Relaxed structures from a DFT study of Cl substituting for Al at the coincidence interface of RuAl(110) with Si-terminated 3C-SiC(111)

They can include metastable forms and reference structures, such as a clean host or a free molecule. Learned potentials proposed many of the starting structures, and made any amorphous part.

A slab (Al77C80ClRu78Si80, net moment 15.4 μB), relaxed in r2SCAN with the first 66 atoms held:
316
Lattice="-8.9482 8.4365 0 -5.9655 -12.6547 0 0 0 33.66" pbc="T T F"
Si -3.815 -3.89 14.043
Si -0.074 -0.059 14.044
Si -10.504 2.497 14.022
Si -5.266 -9.76 14.102
Si -7.515 -7.658 14.121
Si -4.512 -6.818 14.068
Si -9.772 -5.571 14.098
Si -6.78 -4.674 14.054
Si -11.979 -3.455 14.092
Si -9.026 -2.583 14.074
Si -6.049 -1.75 14.074
Si -3.044 -0.958 14.117
Si -11.249 -0.465 14.066
Si -8.294 0.38 14.081
Si -5.274 1.254 14.079
Si -2.323 2.077 14.072
Si -7.533 3.328 14.097
Si -4.564 4.195 14.066
Si -9.776 5.386 14.07
Si -6.815 6.277 14.053
C -4.012 -8.504 14.644
C -8.513 -4.281 14.636
C -10.742 -2.168 14.622
C -6.299 4.602 14.642
C -7.003 -9.369 14.675
C -9.242 -7.257 14.709
C -3.278 -5.556 14.661
C -11.516 -5.171 14.701
C -5.529 -3.414 14.696
C -2.553 -2.675 14.686
C -7.768 -1.312 14.749
C -4.812 -0.457 14.726
C -10.011 0.809 14.672
C -7.011 1.589 14.706
C -4.04 2.533 14.726
C -9.258 3.713 14.658
C -8.579 6.693 14.696
C -6.235 -6.356 14.803
C -13.73 -3.068 14.751
C -1.851 0.372 14.762
Ru -6.372 -0.106 16.366
Ru -6.388 -4.475 16.504
Ru -9.369 -4.341 16.546
Ru -3.488 -0.151 16.487
Ru -0.463 -0.214 16.475
Ru -9.481 -8.559 16.567
Ru -6.478 -8.618 16.611
Ru -12.351 -4.352 16.628
Ru -3.326 -4.41 16.563
Ru -9.439 -0.077 16.608
Al -11.008 1.851 16.601
Al -7.975 -6.51 16.725
Al -10.937 -6.439 16.668
Al -4.968 -2.362 16.663
Al -13.923 -2.303 16.742
Al -2.024 -2.256 16.685
Al -10.909 -2.214 16.676
Al -7.884 -2.237 16.699
Ru -12.575 -0.149 16.739
Al -7.847 1.945 16.654
Al -4.851 2.02 16.721
Ru -6.439 4.141 16.685
Al -7.944 6.161 16.658
Al -7.885 -10.7 16.758
Al -4.991 -6.472 16.762
Ru -9.382 3.953 16.754
Si -5.339 -9.701 6.505
Si -7.564 -7.611 6.519
Si -4.591 -6.765 6.51
Si -9.779 -5.51 6.52
Si -6.808 -4.667 6.521
Si -3.834 -3.812 6.505
Si -9.023 -2.555 6.514
Si -6.063 -1.706 6.511
Si -3.094 -0.865 6.515
Si -11.295 -0.419 6.507
Si -0.131 -0.042 6.513
Si -8.303 0.4 6.506
Si -5.321 1.243 6.515
Si -2.344 2.081 6.515
Si -10.543 2.509 6.501
Si -7.565 3.346 6.508
Si -4.574 4.193 6.519
Si -9.809 5.456 6.513
Si -6.838 6.286 6.514
Si -12.04 -3.395 6.851
C -7.062 -9.308 7.13
C -4.079 -8.464 7.121
C -9.297 -7.198 7.138
C -6.317 -6.359 7.139
C -3.332 -5.513 7.109
C -11.534 -5.098 7.105
C -8.546 -4.247 7.134
C -5.566 -3.402 7.125
C -13.781 -2.98 7.093
C -2.586 -2.558 7.128
C -10.78 -2.133 7.096
C -7.798 -1.291 7.132
C -4.82 -0.448 7.135
C -1.841 0.392 7.14
C -10.038 0.814 7.123
C -7.056 1.657 7.126
C -4.071 2.502 7.135
C -9.296 3.766 7.12
C -6.311 4.609 7.123
C -8.556 6.716 7.133
Si -7.055 -9.307 9.033
Si -4.072 -8.467 9.028
Si -9.287 -7.205 9.039
Si -6.307 -6.364 9.038
Si -3.326 -5.52 9.012
Si -8.535 -4.254 9.041
Si -5.557 -3.409 9.026
Si -2.583 -2.567 9.027
Si -7.788 -1.297 9.032
Si -4.815 -0.454 9.035
Si -1.84 0.384 9.039
Si -10.035 0.813 9.023
Si -7.051 1.653 9.026
Si -4.067 2.498 9.037
Si -9.293 3.757 9.021
Si -6.312 4.599 9.026
Si -8.555 6.705 9.037
Si -11.528 -5.102 9.067
Si -13.776 -2.983 9.06
Si -10.773 -2.138 9.063
C -6.555 -11.005 9.649
C -11.028 -6.79 9.648
C -5.056 -5.104 9.639
C -13.27 -4.681 9.648
C -2.078 -4.262 9.636
C -12.514 -1.73 9.646
C -9.524 -0.882 9.638
C -11.771 1.224 9.634
C -8.784 2.065 9.641
C -5.801 2.912 9.646
C -8.043 5.013 9.647
C -8.781 -8.895 9.661
C -5.802 -8.059 9.658
C -8.041 -5.947 9.662
C -10.274 -3.838 9.66
C -7.288 -2.992 9.652
C -4.313 -2.146 9.654
C -1.337 -1.307 9.659
C -6.545 -0.036 9.657
C -3.565 0.803 9.664
Si -5.049 -5.112 11.533
Si -2.075 -4.269 11.533
Si -9.524 -0.885 11.546
Si -11.764 1.212 11.535
Si -8.776 2.058 11.541
Si -5.797 2.916 11.546
Si -8.044 5.001 11.55
Si -6.545 -11.003 11.556
Si -8.778 -8.89 11.566
Si -5.79 -8.066 11.565
Si -11.029 -6.794 11.555
Si -8.032 -5.955 11.564
Si -13.264 -4.684 11.553
Si -10.27 -3.843 11.575
Si -7.284 -2.996 11.551
Si -4.31 -2.156 11.552
Si -12.502 -1.734 11.561
Si -1.335 -1.32 11.559
Si -6.543 -0.034 11.559
Si -3.561 0.801 11.565
C -3.81 -3.849 12.146
C -11.251 -0.473 12.144
C -10.515 2.471 12.134
C -5.283 -9.77 12.176
C -7.514 -7.635 12.196
C -4.548 -6.798 12.163
C -9.774 -5.544 12.182
C -6.776 -4.695 12.159
C -12.014 -3.436 12.172
C -9.008 -2.576 12.166
C -6.039 -1.73 12.176
C -3.068 -0.897 12.201
C -0.092 -0.045 12.161
C -8.276 0.367 12.167
C -5.287 1.23 12.178
C -2.311 2.06 12.175
C -7.527 3.307 12.17
C -4.55 4.177 12.154
C -9.775 5.423 12.16
C -6.809 6.278 12.155
Ru -6.449 -10.723 18.746
Al -7.959 -8.585 18.707
Ru -12.399 -6.481 18.735
Ru -3.458 -6.507 18.739
Ru -9.441 -6.446 18.723
Al -13.894 -4.379 18.742
Al -7.914 -4.36 18.678
Al -4.935 -4.379 18.677
Ru -9.409 -2.262 18.696
Ru -6.423 -2.258 18.671
Ru -12.411 -2.237 18.725
Ru -3.475 -2.238 18.697
Al -10.871 -0.157 18.743
Al -4.963 -0.154 18.699
Al -1.947 -0.174 18.73
Al -7.912 -0.147 18.705
Ru -3.439 1.927 18.743
Ru -9.436 1.999 18.669
Ru -6.419 1.953 18.696
Ru -9.424 6.146 18.674
Al -5.024 -8.597 18.828
Ru -6.461 -6.479 18.763
Al -10.941 -4.348 18.762
Al -10.986 4.077 18.792
Al -7.884 4.07 18.834
Al -4.901 4.067 18.754
Al -10.913 -6.478 20.842
Al -7.943 -6.47 20.839
Ru -9.414 -4.362 20.833
Ru -6.435 -4.363 20.809
Ru -3.485 -4.373 20.839
Al -13.899 -2.262 20.849
Al -10.906 -2.259 20.829
Al -7.924 -2.254 20.817
Al -4.956 -2.253 20.823
Al -1.974 -2.266 20.815
Ru -3.462 -0.158 20.837
Ru -0.474 -0.166 20.833
Ru -9.412 -0.141 20.824
Ru -6.439 -0.147 20.817
Al -10.908 1.96 20.833
Al -7.931 1.963 20.823
Al -7.938 6.164 20.818
Al -7.937 -10.718 20.865
Ru -9.408 -8.592 20.85
Ru -6.479 -8.598 20.875
Al -4.95 -6.49 20.851
Ru -12.414 -4.377 20.852
Ru -12.399 -0.15 20.854
Al -4.945 1.956 20.852
Ru -9.43 4.063 20.854
Ru -6.418 4.059 20.867
Al -4.949 -8.595 22.95
Ru -12.431 -6.491 22.934
Ru -9.405 -6.487 22.94
Al -10.907 -4.373 22.935
Al -7.92 -4.368 22.935
Al -4.96 -4.374 22.945
Ru -9.419 -2.263 22.949
Ru -6.439 -2.258 22.943
Ru -3.462 -2.264 22.945
Al -10.905 -0.154 22.943
Al -1.968 -0.151 22.943
Al -7.931 -0.147 22.935
Al -4.952 -0.147 22.941
Al -10.924 4.062 22.942
Ru -9.434 6.168 22.94
Ru -6.443 -10.7 22.962
Al -7.959 -8.593 23.005
Ru -6.438 -6.487 22.951
Ru -3.457 -6.484 22.96
Al -13.909 -4.372 22.951
Ru -12.399 -2.268 22.956
Ru -9.422 1.959 22.952
Ru -6.438 1.972 22.97
Ru -3.464 1.971 22.98
Al -7.917 4.061 22.974
Al -4.942 4.072 22.983
Al -10.919 -6.428 24.906
Al -7.891 -6.468 25.034
Ru -12.406 -4.379 25.044
Ru -9.417 -4.379 25.044
Ru -6.438 -4.36 25.044
Ru -3.455 -4.375 25.034
Al -7.933 -2.262 25.042
Ru -12.409 -0.155 25.038
Ru -9.426 -0.16 25.043
Ru -6.45 -0.151 25.038
Ru -3.452 -0.149 25.041
Al -7.942 1.954 25.049
Ru -9.422 4.06 25.039
Al -7.973 6.186 25.032
Al -7.925 -10.695 25.061
Ru -6.442 -8.595 25.05
Al -4.956 -6.479 25.07
Al -13.892 -2.266 25.053
Al -10.913 -2.263 25.064
Al -4.943 -2.264 25.056
Al -1.968 -2.264 25.054
Ru -0.479 -0.15 25.052
Al -10.917 1.95 25.063
Al -4.954 1.928 25.062
Ru -9.464 -8.549 25.215
Ru -6.409 4.102 25.201
Ru -12.287 -6.57 27.019
Ru -9.541 -6.579 27.018
Ru -6.416 -10.737 27.146
Al -4.948 -8.589 27.129
Al -13.858 -4.427 27.125
Al -7.967 -4.417 27.12
Al -4.94 -4.377 27.13
Al -10.904 -4.31 27.106
Ru -6.462 -2.291 27.143
Al -10.924 -0.168 27.134
Al -4.957 -0.209 27.076
Al -7.878 -0.12 27.122
Al -2.019 -0.117 27.131
Ru -9.419 1.931 27.141
Al -10.916 4.043 27.12
Al -7.813 -8.627 27.189
Ru -6.455 -6.479 27.166
Ru -3.459 -6.488 27.157
Ru -12.429 -2.267 27.157
Ru -3.441 -2.272 27.152
Ru -9.388 -2.243 27.15
Ru -6.398 2.024 27.171
Ru -3.508 2.015 27.173
Al -8.053 4.064 27.177
Ru -9.443 6.192 27.153
Cl -4.952 3.029 28.769

A slab (Al78C80Ru78Si80, net moment 6.3 μB), relaxed in r2SCAN with the first 66 atoms held:
316
Lattice="-8.9482 8.4365 0 -5.9655 -12.6547 0 0 0 33.66" pbc="T T F"
Si -3.815 -3.89 14.043
Si -0.074 -0.059 14.044
Si -10.504 2.497 14.022
Si -5.266 -9.76 14.102
Si -7.515 -7.658 14.121
Si -4.512 -6.818 14.068
Si -9.772 -5.571 14.098
Si -6.78 -4.674 14.054
Si -11.979 -3.455 14.092
Si -9.026 -2.583 14.074
Si -6.049 -1.75 14.074
Si -3.044 -0.958 14.117
Si -11.249 -0.465 14.066
Si -8.294 0.38 14.081
Si -5.274 1.254 14.079
Si -2.323 2.077 14.072
Si -7.533 3.328 14.097
Si -4.564 4.195 14.066
Si -9.776 5.386 14.07
Si -6.815 6.277 14.053
C -4.012 -8.504 14.644
C -8.513 -4.281 14.636
C -10.742 -2.168 14.622
C -6.299 4.602 14.642
C -7.003 -9.369 14.675
C -9.242 -7.257 14.709
C -3.278 -5.556 14.661
C -11.516 -5.171 14.701
C -5.529 -3.414 14.696
C -2.553 -2.675 14.686
C -7.768 -1.312 14.749
C -4.812 -0.457 14.726
C -10.011 0.809 14.672
C -7.011 1.589 14.706
C -4.04 2.533 14.726
C -9.258 3.713 14.658
C -8.579 6.693 14.696
C -6.235 -6.356 14.803
C -13.73 -3.068 14.751
C -1.851 0.372 14.762
Ru -6.372 -0.106 16.366
Ru -6.388 -4.475 16.504
Ru -9.369 -4.341 16.546
Ru -3.488 -0.151 16.487
Ru -0.463 -0.214 16.475
Ru -9.481 -8.559 16.567
Ru -6.478 -8.618 16.611
Ru -12.351 -4.352 16.628
Ru -3.326 -4.41 16.563
Ru -9.439 -0.077 16.608
Al -11.008 1.851 16.601
Al -7.975 -6.51 16.725
Al -10.937 -6.439 16.668
Al -4.968 -2.362 16.663
Al -13.923 -2.303 16.742
Al -2.024 -2.256 16.685
Al -10.909 -2.214 16.676
Al -7.884 -2.237 16.699
Ru -12.575 -0.149 16.739
Al -7.847 1.945 16.654
Al -4.851 2.02 16.721
Ru -6.439 4.141 16.685
Al -7.944 6.161 16.658
Al -7.885 -10.7 16.758
Al -4.991 -6.472 16.762
Ru -9.382 3.953 16.754
Si -5.329 -9.727 6.524
Si -7.567 -7.613 6.531
Si -4.59 -6.774 6.523
Si -9.805 -5.502 6.536
Si -6.819 -4.665 6.534
Si -3.835 -3.813 6.517
Si -12.039 -3.397 6.527
Si -9.053 -2.554 6.531
Si -6.068 -1.707 6.525
Si -3.09 -0.864 6.527
Si -11.292 -0.449 6.527
Si -0.108 -0.024 6.53
Si -8.305 0.398 6.523
Si -5.321 1.245 6.53
Si -2.342 2.084 6.531
Si -10.544 2.508 6.516
Si -7.562 3.352 6.523
Si -4.576 4.197 6.532
Si -9.802 5.463 6.524
Si -6.82 6.309 6.532
C -7.06 -9.307 7.134
C -4.078 -8.467 7.127
C -9.298 -7.195 7.141
C -6.317 -6.359 7.14
C -3.332 -5.514 7.114
C -11.537 -5.088 7.141
C -8.551 -4.247 7.14
C -5.567 -3.403 7.13
C -13.773 -2.982 7.132
C -2.586 -2.558 7.132
C -10.787 -2.14 7.135
C -7.801 -1.294 7.133
C -4.821 -0.449 7.138
C -1.839 0.392 7.141
C -10.04 0.814 7.123
C -7.056 1.658 7.129
C -4.072 2.503 7.142
C -9.296 3.767 7.124
C -6.312 4.612 7.129
C -8.553 6.718 7.138
Si -7.053 -9.312 9.037
Si -4.071 -8.475 9.031
Si -9.292 -7.203 9.043
Si -6.309 -6.366 9.041
Si -3.326 -5.522 9.018
Si -11.531 -5.093 9.043
Si -8.544 -4.253 9.043
Si -5.56 -3.409 9.031
Si -13.767 -2.985 9.036
Si -2.582 -2.566 9.032
Si -10.78 -2.145 9.039
Si -7.794 -1.298 9.036
Si -4.815 -0.453 9.04
Si -1.835 0.388 9.042
Si -10.035 0.807 9.027
Si -7.051 1.655 9.033
Si -4.066 2.499 9.045
Si -9.291 3.758 9.026
Si -6.308 4.606 9.032
Si -8.549 6.711 9.04
C -5.057 -5.105 9.643
C -2.078 -4.262 9.64
C -9.527 -0.885 9.647
C -11.771 1.223 9.639
C -8.784 2.065 9.646
C -6.552 -11.006 9.657
C -8.781 -8.894 9.667
C -5.802 -8.06 9.663
C -11.029 -6.785 9.657
C -8.042 -5.947 9.666
C -13.269 -4.679 9.655
C -10.277 -3.837 9.668
C -7.289 -2.992 9.656
C -4.313 -2.146 9.658
C -12.514 -1.732 9.653
C -1.337 -1.307 9.663
C -6.545 -0.037 9.661
C -3.565 0.802 9.668
C -5.802 2.913 9.652
C -8.043 5.015 9.653
Si -5.049 -5.113 11.535
Si -13.263 -4.682 11.547
Si -2.075 -4.268 11.534
Si -9.525 -0.886 11.543
Si -11.764 1.21 11.535
Si -8.776 2.057 11.543
Si -5.797 2.917 11.549
Si -6.544 -11.003 11.553
Si -8.778 -8.89 11.568
Si -5.791 -8.068 11.566
Si -11.029 -6.792 11.552
Si -8.034 -5.955 11.564
Si -10.273 -3.842 11.57
Si -7.286 -2.995 11.551
Si -4.311 -2.156 11.553
Si -12.502 -1.737 11.555
Si -1.334 -1.319 11.559
Si -6.544 -0.034 11.56
Si -3.561 0.801 11.566
Si -8.043 5.003 11.55
C -3.81 -3.85 12.15
C -10.515 2.471 12.138
C -5.283 -9.77 12.183
C -7.514 -7.634 12.202
C -4.548 -6.798 12.168
C -9.774 -5.542 12.188
C -6.776 -4.695 12.164
C -12.015 -3.436 12.18
C -9.008 -2.576 12.172
C -6.039 -1.73 12.18
C -3.069 -0.898 12.206
C -11.252 -0.473 12.15
C -0.093 -0.045 12.167
C -8.276 0.367 12.173
C -5.287 1.23 12.183
C -2.312 2.06 12.181
C -7.527 3.308 12.175
C -4.55 4.178 12.161
C -9.775 5.423 12.164
C -6.809 6.279 12.161
Ru -6.447 -10.722 18.744
Al -7.958 -8.584 18.705
Ru -12.399 -6.478 18.74
Ru -3.459 -6.506 18.74
Ru -9.44 -6.444 18.728
Al -13.895 -4.377 18.742
Al -7.913 -4.36 18.678
Al -4.936 -4.379 18.679
Ru -9.408 -2.262 18.696
Ru -6.422 -2.258 18.671
Ru -12.41 -2.235 18.726
Ru -3.474 -2.238 18.698
Al -10.871 -0.156 18.745
Al -4.963 -0.154 18.696
Al -1.943 -0.173 18.729
Al -7.914 -0.147 18.703
Ru -3.438 1.926 18.742
Ru -9.437 2 18.666
Ru -6.419 1.953 18.695
Al -4.9 4.069 18.748
Ru -9.423 6.148 18.677
Al -5.021 -8.595 18.825
Ru -6.463 -6.477 18.766
Al -10.94 -4.346 18.76
Al -10.989 4.078 18.791
Al -7.885 4.072 18.831
Ru -9.41 -8.59 20.84
Al -10.912 -6.475 20.849
Ru -9.415 -4.358 20.834
Ru -6.439 -4.362 20.813
Ru -3.485 -4.37 20.842
Al -13.9 -2.26 20.849
Al -10.907 -2.254 20.829
Al -7.923 -2.254 20.816
Al -4.957 -2.255 20.826
Al -1.969 -2.267 20.822
Ru -3.459 -0.161 20.834
Ru -0.471 -0.166 20.834
Ru -9.41 -0.14 20.825
Ru -6.439 -0.149 20.814
Al -10.907 1.961 20.831
Al -7.936 1.963 20.814
Al -4.944 1.952 20.841
Ru -9.432 4.066 20.849
Al -7.931 6.165 20.833
Al -7.93 -10.717 20.86
Ru -6.474 -8.595 20.869
Al -7.95 -6.469 20.854
Al -4.954 -6.487 20.856
Ru -12.411 -4.372 20.852
Ru -12.401 -0.147 20.855
Ru -6.416 4.06 20.859
Al -10.908 -4.367 22.946
Al -7.927 -4.367 22.94
Al -4.962 -4.372 22.948
Ru -9.419 -2.257 22.947
Ru -6.443 -2.258 22.948
Ru -3.461 -2.264 22.948
Al -4.952 -0.153 22.939
Al -1.968 -0.156 22.944
Al -10.907 -0.15 22.942
Al -7.928 -0.149 22.937
Al -10.921 4.065 22.945
Al -7.93 4.067 22.944
Ru -6.439 -10.701 22.965
Al -7.943 -8.59 22.972
Al -4.953 -8.588 22.952
Ru -12.407 -6.478 22.959
Ru -9.425 -6.475 22.964
Ru -6.446 -6.48 22.961
Ru -3.456 -6.479 22.958
Al -13.902 -4.373 22.952
Ru -12.403 -2.26 22.954
Ru -9.42 1.959 22.95
Ru -6.441 1.957 22.951
Ru -3.46 1.954 22.961
Al -4.938 4.068 22.957
Ru -9.426 6.171 22.951
Ru -12.404 -4.369 25.043
Ru -9.42 -4.369 25.044
Ru -6.442 -4.369 25.046
Ru -3.458 -4.37 25.041
Ru -12.405 -0.15 25.044
Ru -9.422 -0.153 25.039
Ru -6.441 -0.153 25.041
Ru -3.461 -0.154 25.043
Ru -0.478 -0.153 25.046
Ru -9.423 4.066 25.043
Ru -6.442 4.068 25.045
Al -7.934 -10.697 25.064
Ru -9.427 -8.589 25.058
Ru -6.44 -8.59 25.054
Al -10.915 -6.478 25.064
Al -7.933 -6.479 25.066
Al -4.952 -6.478 25.059
Al -13.896 -2.262 25.062
Al -10.911 -2.261 25.055
Al -7.931 -2.26 25.054
Al -4.951 -2.262 25.053
Al -1.969 -2.261 25.054
Al -10.912 1.958 25.057
Al -7.93 1.957 25.055
Al -4.952 1.956 25.059
Al -7.934 6.177 25.059
Al -7.932 -8.587 27.139
Al -4.946 -8.588 27.133
Al -13.897 -4.369 27.128
Al -10.914 -4.371 27.128
Al -7.932 -4.372 27.132
Al -4.948 -4.371 27.128
Al -10.911 -0.153 27.126
Al -7.933 -0.154 27.125
Al -4.952 -0.152 27.128
Al -1.969 -0.15 27.129
Ru -9.423 1.958 27.149
Al -10.915 4.068 27.125
Al -7.934 4.067 27.128
Al -4.954 4.065 27.136
Ru -6.439 -10.696 27.158
Ru -12.409 -6.48 27.155
Ru -9.426 -6.48 27.16
Ru -6.439 -6.478 27.159
Ru -3.455 -6.48 27.151
Ru -12.403 -2.261 27.152
Ru -9.421 -2.262 27.152
Ru -6.441 -2.262 27.151
Ru -3.461 -2.26 27.151
Ru -6.444 1.954 27.152
Ru -3.459 1.957 27.158
Ru -9.426 6.178 27.151
